Relaxed structures from a DFT study of the B20 CoSi(001) / 7.8 O atoms per nm² / B20 CoSi(001) junction

They can include metastable forms and reference structures, such as a clean host or a free molecule. Learned potentials proposed many of the starting structures, and made any amorphous part.

The stack (Co78O6Si78), relaxed in r2SCAN under constraints:
162
Lattice="8.7648 0 0 0 8.7648 0 0 0 37" pbc="T T F"
Si 0.047 0.868 6.547
Si 4.429 0.868 6.547
Co 0.915 3.106 6.5
Co 5.297 3.106 6.5
Si 0.047 5.25 6.547
Si 4.429 5.25 6.547
Co 0.915 7.488 6.5
Co 5.297 7.488 6.5
Co 2.191 0.915 7.415
Co 6.574 0.915 7.415
Si 3.059 3.059 7.368
Si 7.441 3.059 7.368
Co 2.191 5.297 7.415
Co 6.574 5.297 7.415
Si 3.059 7.441 7.368
Si 7.441 7.441 7.368
Co 0 0 8.691
Co 4.382 0 8.691
Si 0.868 2.238 8.738
Si 5.25 2.238 8.738
Co 0 4.382 8.691
Co 4.382 4.382 8.691
Si 0.868 6.621 8.738
Si 5.25 6.621 8.738
Si 2.238 0.047 9.559
Si 6.621 0.047 9.559
Co 3.106 2.191 9.606
Co 7.488 2.191 9.606
Si 2.238 4.429 9.559
Si 6.621 4.429 9.559
Co 3.106 6.574 9.606
Co 7.488 6.574 9.606
Si 0.05 0.868 10.932
Si 4.441 0.868 10.934
Co 0.922 3.099 10.883
Co 5.304 3.094 10.893
Si 0.048 5.247 10.919
Si 4.435 5.239 10.928
Co 0.917 7.49 10.89
Co 5.297 7.477 10.891
Co 2.207 0.907 11.806
Co 6.574 0.916 11.788
Si 3.067 3.037 11.772
Si 7.417 3.043 11.757
Co 2.193 5.285 11.789
Co 6.567 5.296 11.792
Si 3.058 7.428 11.77
Si 7.42 7.442 11.757
Co 4.391 4.359 13.041
Co 8.699 4.374 13.033
Co 4.396 8.756 13.044
Co 8.709 0.01 13.055
Si 0.871 2.233 13.088
Si 0.857 6.605 13.089
Si 5.251 2.208 13.24
Si 5.22 6.592 13.16
Si 2.305 4.39 13.919
Co 7.462 6.548 13.939
Si 2.326 0 13.961
Si 6.546 0.107 14.01
Co 3.07 2.13 14.021
Co 7.49 2.151 14.002
Si 6.573 4.458 13.988
Co 3.07 6.512 13.969
Co 0.853 3.241 15.102
Co 0.845 7.539 15.098
Si 0.283 0.988 15.298
Si 0.068 5.278 15.284
Co 5.425 7.427 15.254
Co 5.379 3.289 15.394
O 3.812 2.224 15.803
O 3.731 6.45 15.919
Si 7.543 3.107 16.094
Si 7.476 7.462 16.076
Co 6.705 5.309 16.448
Si 4.504 5.008 16.496
O 3.25 0.018 16.792
Si 2.545 7.299 16.927
Si 2.88 1.6 17.013
Si 1.571 4.278 17.244
Co 0.525 6.275 17.191
Co 0.267 8.597 17.216
Co 0.721 2.171 17.263
O 3.23 4.388 17.314
Co 6.875 3.093 18.231
Co 6.856 7.39 18.243
Si 7.551 0.968 18.278
O 3.789 1.941 18.446
O 3.358 6.948 18.407
Si 7.708 5.22 18.453
Si 4.8 3.123 19.124
Si 4.789 7.465 19.084
Co 5.553 0.879 19.237
Si 0.274 3.097 19.207
Co 5.599 5.219 19.173
Si 0.304 7.45 19.187
Co 0.936 0.85 19.369
Co 0.954 5.195 19.396
Co 3.166 1.849 20.505
Co 7.606 1.852 20.541
Co 3.174 6.252 20.49
Si 6.83 8.352 20.496
Si 2.391 4.015 20.561
Si 6.813 3.99 20.569
Co 7.645 6.228 20.577
Si 2.351 8.415 20.587
Si 5.362 1.775 21.331
Co 4.526 4.001 21.316
Si 5.366 6.167 21.286
Co 4.509 8.387 21.326
Si 0.986 1.808 21.398
Si 1.015 6.185 21.413
Co 0.112 4.028 21.492
Co 0.098 8.418 21.482
Si 3.197 0.974 22.709
Co 2.34 3.13 22.697
Co 6.687 3.108 22.697
Si 3.203 5.362 22.692
Co 2.336 7.518 22.712
Co 6.688 7.493 22.68
Si 7.551 0.975 22.752
Si 7.561 5.36 22.765
Si 4.553 3.168 23.535
Si 4.559 7.544 23.531
Co 1.054 0.931 23.606
Co 5.407 0.92 23.586
Si 0.19 3.157 23.583
Co 1.064 5.31 23.609
Co 5.408 5.304 23.578
Si 0.184 7.542 23.579
Co 3.237 1.835 24.881
Co 7.62 1.835 24.881
Si 2.37 3.979 24.928
Si 6.752 3.979 24.928
Co 3.237 6.218 24.881
Co 7.62 6.218 24.881
Si 2.37 8.362 24.928
Si 6.752 8.362 24.928
Si 0.999 1.788 25.749
Si 5.381 1.788 25.749
Si 0.999 6.17 25.749
Si 5.381 6.17 25.749
Co 0.132 4.026 25.796
Co 4.514 4.026 25.796
Co 0.132 8.409 25.796
Co 4.514 8.409 25.796
Si 3.19 0.968 27.12
Si 7.573 0.968 27.12
Co 2.323 3.112 27.073
Co 6.705 3.112 27.073
Si 3.19 5.35 27.12
Si 7.573 5.35 27.12
Co 2.323 7.494 27.073
Co 6.705 7.494 27.073
Si 0.179 3.159 27.94
Si 4.561 3.159 27.94
Si 0.179 7.541 27.94
Si 4.561 7.541 27.94
Co 1.046 0.92 27.987
Co 5.429 0.92 27.987
Co 1.046 5.303 27.987
Co 5.429 5.303 27.987

The stack (Co80O6Si80), relaxed in r2SCAN under constraints:
166
Lattice="8.7648 0 0 0 8.7648 0 0 0 37" pbc="T T F"
Si 0.047 0.868 6.547
Si 4.429 0.868 6.547
Co 0.915 3.106 6.5
Co 5.297 3.106 6.5
Si 0.047 5.25 6.547
Si 4.429 5.25 6.547
Co 0.915 7.488 6.5
Co 5.297 7.488 6.5
Co 2.191 0.915 7.415
Co 6.574 0.915 7.415
Si 3.059 3.059 7.368
Si 7.441 3.059 7.368
Co 2.191 5.297 7.415
Co 6.574 5.297 7.415
Si 3.059 7.441 7.368
Si 7.441 7.441 7.368
Co 0 0 8.691
Co 4.382 0 8.691
Si 0.868 2.238 8.738
Si 5.25 2.238 8.738
Co 0 4.382 8.691
Co 4.382 4.382 8.691
Si 0.868 6.621 8.738
Si 5.25 6.621 8.738
Si 2.238 0.047 9.559
Si 6.621 0.047 9.559
Co 3.106 2.191 9.606
Co 7.488 2.191 9.606
Si 2.238 4.429 9.559
Si 6.621 4.429 9.559
Co 3.106 6.574 9.606
Co 7.488 6.574 9.606
Si 0.047 0.87 10.924
Si 4.426 0.864 10.94
Co 0.917 3.102 10.889
Co 5.293 3.101 10.89
Si 0.047 5.241 10.932
Si 4.43 5.248 10.935
Co 0.916 7.482 10.878
Co 5.287 7.49 10.888
Si 7.441 7.429 11.738
Co 2.184 0.921 11.777
Co 6.566 0.908 11.812
Si 7.437 3.045 11.759
Si 3.051 3.062 11.76
Co 2.192 5.3 11.8
Co 6.569 5.281 11.795
Si 3.046 7.44 11.763
Co 8.74 0.002 13.04
Si 5.239 2.235 13.111
Co 4.369 4.398 13.085
Co 8.745 4.361 13.071
Si 0.861 6.601 13.109
Si 5.249 6.643 13.104
Co 4.335 8.75 13.104
Si 0.867 2.217 13.181
Si 2.183 0.078 13.92
Co 7.508 6.558 13.906
Si 6.689 0.026 13.971
Co 3.1 2.177 13.977
Co 7.492 2.202 14.016
Si 2.217 4.417 13.96
Si 6.67 4.474 14
Co 3.086 6.557 14.085
Co 0.833 7.541 15.146
Co 5.354 3.125 15.175
Co 5.375 7.502 15.22
Co 0.861 3.144 15.277
Si 4.593 5.375 15.268
Si 4.382 0.89 15.361
Si 0.082 5.36 15.431
Si 0.06 0.83 15.605
Co 6.531 1.024 16.043
Si 7.399 3.159 16.239
Co 6.742 5.381 16.238
Si 2.676 7.398 16.237
O 4.077 4.125 16.252
O 3.352 0.168 16.548
Si 2.613 3.334 16.592
Si 7.039 7.668 16.654
Co 0.067 6.729 17.413
O 2.075 4.631 17.497
Co 8.66 1.909 17.608
Co 0.172 4.329 17.574
O 3.328 6.78 17.642
O 3.249 2.342 17.704
Co 4.899 8.462 17.672
Si 6.764 1.036 18.239
Si 0.223 8.618 18.469
Si 2.818 5.577 18.686
O 4.222 4.643 18.805
Co 6.899 3.321 18.878
Si 7.633 5.565 18.947
Si 3.222 1.299 18.954
Co 6.823 7.648 19.012
Si 0.318 3.221 19.614
Si 4.753 3.386 19.822
Si 4.712 7.722 19.85
Co 1.234 1.157 19.895
Co 5.395 1.158 19.897
Co 1.003 5.432 19.918
Co 5.595 5.527 19.948
Co 3.337 2.163 21.119
Si 6.89 4.169 21.133
Co 7.66 6.443 21.147
Co 3.275 6.469 21.07
Si 2.398 8.538 21.126
Si 6.937 8.622 21.072
Co 7.714 2.064 21.163
Si 2.393 4.22 21.173
Si 1.036 6.446 21.936
Si 1.076 2.028 21.969
Si 5.469 2.001 22.021
Co 4.567 4.276 22.042
Si 5.441 6.418 22.014
Co 4.544 8.651 22.042
Co 0.173 4.265 22.086
Co 0.193 8.645 22.075
Co 2.388 3.347 23.324
Co 6.776 3.349 23.324
Si 3.241 5.593 23.346
Co 2.394 7.722 23.328
Co 6.775 7.751 23.299
Si 3.247 1.204 23.357
Si 7.65 1.211 23.362
Si 7.634 5.601 23.363
Co 1.124 1.159 24.234
Co 5.5 1.151 24.232
Si 0.254 3.396 24.194
Si 4.632 3.396 24.18
Co 1.122 5.546 24.232
Co 5.493 5.544 24.227
Si 0.253 7.776 24.185
Si 4.633 7.779 24.18
Co 3.31 2.069 25.51
Co 7.692 2.069 25.51
Co 3.31 6.451 25.51
Co 7.692 6.451 25.51
Si 2.442 4.213 25.557
Si 6.825 4.213 25.557
Si 2.442 8.595 25.557
Si 6.825 8.595 25.557
Si 1.072 2.022 26.378
Si 5.454 2.022 26.378
Co 0.204 4.26 26.425
Co 4.586 4.26 26.425
Si 1.072 6.404 26.378
Si 5.454 6.404 26.378
Co 0.204 8.642 26.425
Co 4.586 8.642 26.425
Si 3.263 1.201 27.749
Si 7.645 1.201 27.749
Co 2.395 3.345 27.701
Co 6.778 3.345 27.701
Si 3.263 5.583 27.749
Si 7.645 5.583 27.749
Co 2.395 7.728 27.701
Co 6.778 7.728 27.701
Co 1.119 1.154 28.616
Co 5.501 1.154 28.616
Si 0.251 3.392 28.569
Si 4.634 3.392 28.569
Co 1.119 5.536 28.616
Co 5.501 5.536 28.616
Si 0.251 7.775 28.569
Si 4.634 7.775 28.569

The stack (Co80O6Si80, net moment 13.9 μB), relaxed in r2SCAN under constraints:
166
Lattice="8.7648 0 0 0 8.7648 0 0 0 37" pbc="T T F"
Si 0.047 0.868 6.547
Si 4.429 0.868 6.547
Co 0.915 3.106 6.5
Co 5.297 3.106 6.5
Si 0.047 5.25 6.547
Si 4.429 5.25 6.547
Co 0.915 7.488 6.5
Co 5.297 7.488 6.5
Co 2.191 0.915 7.415
Co 6.574 0.915 7.415
Si 3.059 3.059 7.368
Si 7.441 3.059 7.368
Co 2.191 5.297 7.415
Co 6.574 5.297 7.415
Si 3.059 7.441 7.368
Si 7.441 7.441 7.368
Co 0 0 8.691
Co 4.382 0 8.691
Si 0.868 2.238 8.738
Si 5.25 2.238 8.738
Co 0 4.382 8.691
Co 4.382 4.382 8.691
Si 0.868 6.621 8.738
Si 5.25 6.621 8.738
Si 2.238 0.047 9.559
Si 6.621 0.047 9.559
Co 3.106 2.191 9.606
Co 7.488 2.191 9.606
Si 2.238 4.429 9.559
Si 6.621 4.429 9.559
Co 3.106 6.574 9.606
Co 7.488 6.574 9.606
Si 0.046 0.869 10.941
Si 4.43 0.864 10.946
Co 0.904 3.107 10.891
Co 5.302 3.122 10.898
Si 0.048 5.26 10.94
Si 4.428 5.257 10.942
Co 0.919 7.494 10.9
Co 5.297 7.49 10.897
Co 2.19 0.91 11.819
Co 6.574 0.919 11.83
Si 3.041 3.052 11.76
Si 7.432 3.057 11.765
Co 2.189 5.303 11.801
Si 3.06 7.436 11.767
Si 7.432 7.437 11.761
Co 6.559 5.3 11.856
Si 0.853 2.229 13.12
Si 5.228 2.233 13.115
Co 4.351 4.351 13.07
Co 8.703 4.399 13.064
Si 5.239 6.613 13.149
Co 4.363 8.749 13.108
Co 8.715 8.758 13.076
Si 0.888 6.615 13.176
Si 2.25 0.015 13.972
Si 6.631 0.074 14.028
Co 3.112 2.117 14.018
Co 7.473 2.193 14
Si 2.228 4.435 13.96
Co 3.148 6.498 13.961
Co 7.501 6.578 14.036
Si 6.638 4.473 14.076
Co 0.811 3.181 15.139
Co 5.34 3.07 15.204
Co 0.843 7.624 15.234
Co 5.326 7.479 15.257
Si 4.465 0.909 15.442
Si 0.093 1.022 15.404
Si 0.145 5.374 15.45
Si 4.335 5.441 15.755
Si 7.417 7.585 16.216
Co 6.64 0.947 16.318
Si 7.357 3.051 16.288
O 3.978 3.894 16.297
Co 6.677 5.393 16.416
O 3.889 8.403 16.382
Si 2.538 3.032 16.453
Si 2.428 7.64 16.759
O 3.191 6.097 16.917
O 3.033 1.77 17.363
Co 0.157 0.153 17.515
Co 0.036 4.185 17.514
Co 0.219 6.565 17.518
O 1.933 3.991 17.683
Si 2.468 5.439 18.378
Co 6.537 7.755 18.543
Si 7.31 1.254 18.671
Co 6.607 3.373 18.707
O 3.927 4.692 18.765
Si 7.345 5.564 18.793
Si 2.863 1.096 18.858
Co 2.022 7.742 18.958
Si 4.298 7.838 19.47
Si 8.637 7.811 19.61
Co 5.178 1.19 19.694
Si 4.478 3.396 19.676
Si 8.737 3.356 19.668
Co 0.754 1.167 19.793
Co 0.757 5.555 19.817
Co 5.279 5.672 19.768
Co 3.005 2.163 20.926
Co 7.354 2.094 20.983
Si 2.121 4.263 21.041
Si 6.54 4.253 20.987
Co 2.995 6.533 21.012
Co 7.358 6.548 20.984
Si 6.493 8.657 20.964
Si 2.106 8.669 21.099
Si 0.747 2.097 21.857
Si 5.14 2.064 21.857
Co 4.275 4.338 21.888
Co 8.618 4.327 21.92
Si 0.73 6.487 21.876
Si 5.12 6.502 21.855
Co 4.244 8.723 21.912
Co 8.597 8.719 21.932
Si 2.939 1.273 23.236
Si 7.305 1.274 23.235
Co 2.077 3.405 23.19
Co 6.447 3.413 23.183
Si 2.935 5.645 23.232
Si 7.306 5.652 23.233
Co 2.062 7.792 23.207
Co 6.452 7.798 23.176
Si 4.313 3.46 24.046
Si 4.311 7.841 24.047
Co 0.79 1.225 24.103
Co 5.172 1.221 24.105
Si 8.69 3.459 24.052
Co 0.789 5.604 24.106
Co 5.169 5.608 24.101
Si 8.683 7.843 24.059
Co 2.982 2.139 25.39
Co 7.364 2.139 25.39
Si 2.114 4.283 25.437
Si 6.497 4.283 25.437
Co 2.982 6.522 25.39
Co 7.364 6.522 25.39
Si 2.114 8.666 25.437
Si 6.497 8.666 25.437
Si 0.744 2.092 26.258
Si 5.126 2.092 26.258
Co 4.259 4.33 26.305
Co 8.641 4.33 26.305
Si 0.744 6.474 26.258
Si 5.126 6.474 26.258
Co 4.259 8.713 26.305
Co 8.641 8.713 26.305
Si 2.935 1.272 27.628
Si 7.317 1.272 27.628
Co 2.067 3.416 27.581
Co 6.45 3.416 27.581
Si 2.935 5.654 27.628
Si 7.317 5.654 27.628
Co 2.067 7.798 27.581
Co 6.45 7.798 27.581
Si 4.306 3.463 28.449
Si 8.688 3.463 28.449
Si 4.306 7.845 28.449
Si 8.688 7.845 28.449
Co 0.791 1.224 28.496
Co 5.173 1.224 28.496
Co 0.791 5.607 28.496
Co 5.173 5.607 28.496

The stack (Co80O6Si80, net moment 14.7 μB), relaxed in r2SCAN under constraints:
166
Lattice="8.7648 0 0 0 8.7648 0 0 0 37" pbc="T T F"
Si 0.047 0.868 6.547
Si 4.429 0.868 6.547
Co 0.915 3.106 6.5
Co 5.297 3.106 6.5
Si 0.047 5.25 6.547
Si 4.429 5.25 6.547
Co 0.915 7.488 6.5
Co 5.297 7.488 6.5
Co 2.191 0.915 7.415
Co 6.574 0.915 7.415
Si 3.059 3.059 7.368
Si 7.441 3.059 7.368
Co 2.191 5.297 7.415
Co 6.574 5.297 7.415
Si 3.059 7.441 7.368
Si 7.441 7.441 7.368
Co 0 0 8.691
Co 4.382 0 8.691
Si 0.868 2.238 8.738
Si 5.25 2.238 8.738
Co 0 4.382 8.691
Co 4.382 4.382 8.691
Si 0.868 6.621 8.738
Si 5.25 6.621 8.738
Si 2.238 0.047 9.559
Si 6.621 0.047 9.559
Co 3.106 2.191 9.606
Co 7.488 2.191 9.606
Si 2.238 4.429 9.559
Si 6.621 4.429 9.559
Co 3.106 6.574 9.606
Co 7.488 6.574 9.606
Si 0.043 0.859 10.929
Si 4.434 0.881 10.931
Co 0.912 3.099 10.885
Co 5.293 3.11 10.905
Si 0.052 5.257 10.924
Co 0.917 7.493 10.9
Co 5.317 7.503 10.901
Si 4.43 5.252 10.954
Si 7.415 3.062 11.748
Co 2.19 0.899 11.808
Co 6.564 0.928 11.829
Si 3.054 3.061 11.766
Co 2.196 5.288 11.794
Co 6.564 5.311 11.838
Si 3.061 7.43 11.756
Si 7.434 7.433 11.765
Co 4.378 -0.001 13.04
Co 8.716 4.386 13.037
Si 0.834 2.207 13.061
Co 4.352 4.377 13.115
Si 0.895 6.599 13.143
Co 8.712 8.74 13.078
Si 5.224 2.229 13.229
Si 5.258 6.641 13.174
Co 3.146 6.539 13.944
Si 2.32 0.002 13.993
Si 6.577 0.11 14.038
Co 3.048 2.153 13.958
Co 7.47 2.165 13.985
Si 2.25 4.436 13.985
Si 6.674 4.447 14.006
Co 7.507 6.564 14.029
Co 0.796 3.117 15.072
Co 0.911 7.519 15.203
Si 0.121 0.916 15.329
Co 5.363 3.316 15.322
Co 5.367 7.54 15.304
Si 0.155 5.29 15.398
Si 4.544 5.392 15.559
Si 7.419 3.043 16.193
Si 7.502 7.496 16.177
O 3.94 2.219 16.261
Co 6.77 5.348 16.434
O 3.911 8.319 16.445
Co 6.861 0.858 16.525
Si 2.291 2.522 16.456
Si 2.524 7.359 16.705
O 3.313 5.789 16.771
Si 4.763 0.894 17.001
O 2.087 1.207 17.435
Co 0.155 4.038 17.486
Co 0.264 6.401 17.472
Co 0.401 8.756 17.473
O 2.109 3.698 17.582
Si 2.604 5.149 18.277
Co 6.602 7.499 18.529
Co 6.702 3.049 18.558
O 4.064 4.377 18.632
Si 7.474 0.91 18.747
Si 7.416 5.3 18.748
Si 2.806 0.711 18.895
Co 2.093 7.337 18.934
Co 5.077 0.932 19.288
Si 4.339 7.459 19.49
Si 0.043 3.04 19.607
Si 4.522 3.096 19.618
Si 8.691 7.489 19.582
Co 0.824 5.228 19.75
Co 5.371 5.326 19.706
Co 0.763 0.814 19.886
Co 3.046 1.826 20.882
Co 7.333 1.76 20.912
Si 6.592 3.932 20.945
Si 6.472 8.356 20.865
Si 2.168 3.929 20.989
Co 3.013 6.181 21.005
Co 7.396 6.239 20.952
Si 2.146 8.298 21.086
Si 5.166 1.725 21.801
Co 4.327 3.972 21.821
Si 0.769 6.144 21.833
Si 5.15 6.152 21.798
Co 4.304 8.389 21.842
Si 0.755 1.783 21.862
Co 8.661 3.988 21.868
Co 8.589 8.377 21.917
Co 6.485 3.073 23.135
Co 6.47 7.455 23.113
Si 2.969 0.931 23.187
Si 7.323 0.938 23.201
Co 2.115 3.073 23.155
Si 2.974 5.295 23.184
Si 7.347 5.316 23.191
Co 2.094 7.452 23.181
Si 4.346 3.117 23.991
Si 8.719 3.125 24.011
Co 5.203 5.264 24.049
Si 4.338 7.5 23.998
Si 8.712 7.499 24.025
Co 0.821 0.89 24.062
Co 5.197 0.875 24.06
Co 0.824 5.262 24.061
Co 3.013 1.799 25.346
Co 7.396 1.799 25.346
Co 3.013 6.181 25.346
Co 7.396 6.181 25.346
Si 2.146 3.943 25.393
Si 6.528 3.943 25.393
Si 2.146 8.325 25.393
Si 6.528 8.325 25.393
Si 0.775 1.752 26.214
Si 5.157 1.752 26.214
Si 0.775 6.134 26.214
Si 5.157 6.134 26.214
Co 4.29 3.99 26.261
Co 8.672 3.99 26.261
Co 4.29 8.372 26.261
Co 8.672 8.372 26.261
Co 2.099 3.075 27.537
Co 6.481 3.075 27.537
Co 2.099 7.458 27.537
Co 6.481 7.458 27.537
Si 2.966 0.931 27.584
Si 7.349 0.931 27.584
Si 2.966 5.314 27.584
Si 7.349 5.314 27.584
Si 4.337 3.123 28.405
Si 8.719 3.123 28.405
Si 4.337 7.505 28.405
Si 8.719 7.505 28.405
Co 0.822 0.884 28.452
Co 5.205 0.884 28.452
Co 0.822 5.267 28.452
Co 5.205 5.267 28.452

The stack (Co80O6Si80, net moment 15.1 μB), relaxed in r2SCAN under constraints:
166
Lattice="8.7648 0 0 0 8.7648 0 0 0 37" pbc="T T F"
Si 0.047 0.868 6.547
Si 4.429 0.868 6.547
Co 0.915 3.106 6.5
Co 5.297 3.106 6.5
Si 0.047 5.25 6.547
Si 4.429 5.25 6.547
Co 0.915 7.488 6.5
Co 5.297 7.488 6.5
Co 2.191 0.915 7.415
Co 6.574 0.915 7.415
Si 3.059 3.059 7.368
Si 7.441 3.059 7.368
Co 2.191 5.297 7.415
Co 6.574 5.297 7.415
Si 3.059 7.441 7.368
Si 7.441 7.441 7.368
Co 0 0 8.691
Co 4.382 0 8.691
Si 0.868 2.238 8.738
Si 5.25 2.238 8.738
Co 0 4.382 8.691
Co 4.382 4.382 8.691
Si 0.868 6.621 8.738
Si 5.25 6.621 8.738
Si 2.238 0.047 9.559
Si 6.621 0.047 9.559
Co 3.106 2.191 9.606
Co 7.488 2.191 9.606
Si 2.238 4.429 9.559
Si 6.621 4.429 9.559
Co 3.106 6.574 9.606
Co 7.488 6.574 9.606
Si 0.034 0.859 10.937
Si 4.438 0.878 10.945
Co 0.905 3.102 10.885
Co 5.298 3.124 10.908
Si 0.052 5.257 10.934
Co 0.918 7.497 10.899
Co 5.305 7.495 10.895
Si 4.43 5.259 10.956
Co 2.178 0.889 11.813
Co 6.575 0.932 11.824
Si 3.047 3.052 11.766
Si 7.415 3.056 11.767
Co 2.204 5.293 11.802
Si 3.067 7.434 11.766
Si 7.424 7.439 11.768
Co 6.553 5.302 11.857
Co 8.714 4.387 13.042
Co 4.371 0.007 13.054
Si 0.825 2.206 13.064
Co 4.353 4.359 13.101
Si 0.894 6.595 13.148
Co 8.715 8.734 13.08
Si 5.229 2.223 13.244
Si 5.256 6.651 13.177
Co 3.042 2.155 13.95
Co 3.154 6.522 13.945
Si 6.572 0.111 14.039
Co 7.463 2.164 13.995
Si 2.248 4.429 13.993
Si 6.675 4.439 14.022
Co 7.51 6.562 14.025
Si 2.323 8.762 14.009
Co 0.796 3.109 15.069
Co 0.903 7.516 15.206
Si 0.112 0.915 15.339
Co 5.352 7.546 15.305
Co 5.352 3.354 15.368
Si 0.16 5.283 15.407
Si 4.52 5.403 15.587
Si 7.431 3.029 16.218
Si 7.49 7.496 16.176
O 3.938 2.214 16.26
Co 6.743 5.341 16.411
Co 6.849 0.853 16.539
Si 2.281 2.513 16.459
O 3.891 8.318 16.457
Si 2.506 7.366 16.725
O 3.287 5.792 16.792
Si 4.751 0.888 17.009
O 2.085 1.197 17.438
Co 0.135 4.081 17.489
Co 0.259 6.418 17.477
Co 0.387 8.75 17.481
O 2.096 3.681 17.588
Si 2.579 5.132 18.284
Co 6.591 7.478 18.528
Co 6.683 3.04 18.56
O 4.046 4.369 18.634
Si 7.468 0.907 18.752
Si 7.395 5.296 18.752
Si 2.788 0.711 18.908
Co 2.079 7.331 18.958
Co 5.073 0.939 19.292
Si 4.325 7.465 19.484
Si 0.045 3.033 19.578
Si 4.503 3.095 19.623
Si 8.678 7.49 19.596
Co 5.341 5.326 19.732
Co 0.821 5.233 19.759
Co 0.753 0.811 19.899
Co 3.038 1.827 20.893
Co 7.325 1.761 20.911
Si 6.587 3.929 20.941
Si 6.461 8.354 20.87
Si 2.149 3.923 20.991
Co 3.02 6.175 21.008
Co 7.385 6.238 20.957
Si 2.133 8.3 21.106
Si 5.155 1.723 21.806
Co 4.303 3.994 21.829
Si 0.758 6.145 21.843
Si 5.145 6.162 21.817
Co 4.295 8.39 21.849
Si 0.739 1.785 21.871
Co 8.648 3.988 21.871
Co 8.573 8.38 21.928
Co 6.465 3.074 23.135
Co 6.464 7.459 23.129
Si 2.96 0.931 23.199
Si 7.311 0.942 23.211
Co 2.109 3.075 23.16
Si 2.96 5.301 23.202
Si 7.333 5.316 23.195
Co 2.079 7.452 23.197
Si 4.335 3.122 24.006
Si 8.705 3.127 24.018
Si 4.326 7.505 24.009
Si 8.698 7.503 24.033
Co 0.81 0.894 24.07
Co 5.184 0.88 24.071
Co 0.807 5.263 24.074
Co 5.195 5.269 24.062
Co 3.001 1.802 25.357
Co 7.383 1.802 25.357
Si 2.133 3.946 25.404
Si 6.516 3.946 25.404
Co 3.001 6.185 25.357
Co 7.383 6.185 25.357
Si 2.133 8.329 25.404
Si 6.516 8.329 25.404
Si 0.763 1.755 26.225
Si 5.145 1.755 26.225
Si 0.763 6.138 26.225
Si 5.145 6.138 26.225
Co 4.277 3.994 26.272
Co 8.66 3.994 26.272
Co 4.277 8.376 26.272
Co 8.66 8.376 26.272
Co 2.086 3.079 27.548
Co 6.469 3.079 27.548
Co 2.086 7.461 27.548
Co 6.469 7.461 27.548
Si 2.954 0.935 27.595
Si 7.336 0.935 27.595
Si 2.954 5.317 27.595
Si 7.336 5.317 27.595
Si 4.325 3.126 28.416
Si 8.707 3.126 28.416
Si 4.325 7.508 28.416
Si 8.707 7.508 28.416
Co 0.81 0.888 28.463
Co 5.192 0.888 28.463
Co 0.81 5.27 28.463
Co 5.192 5.27 28.463
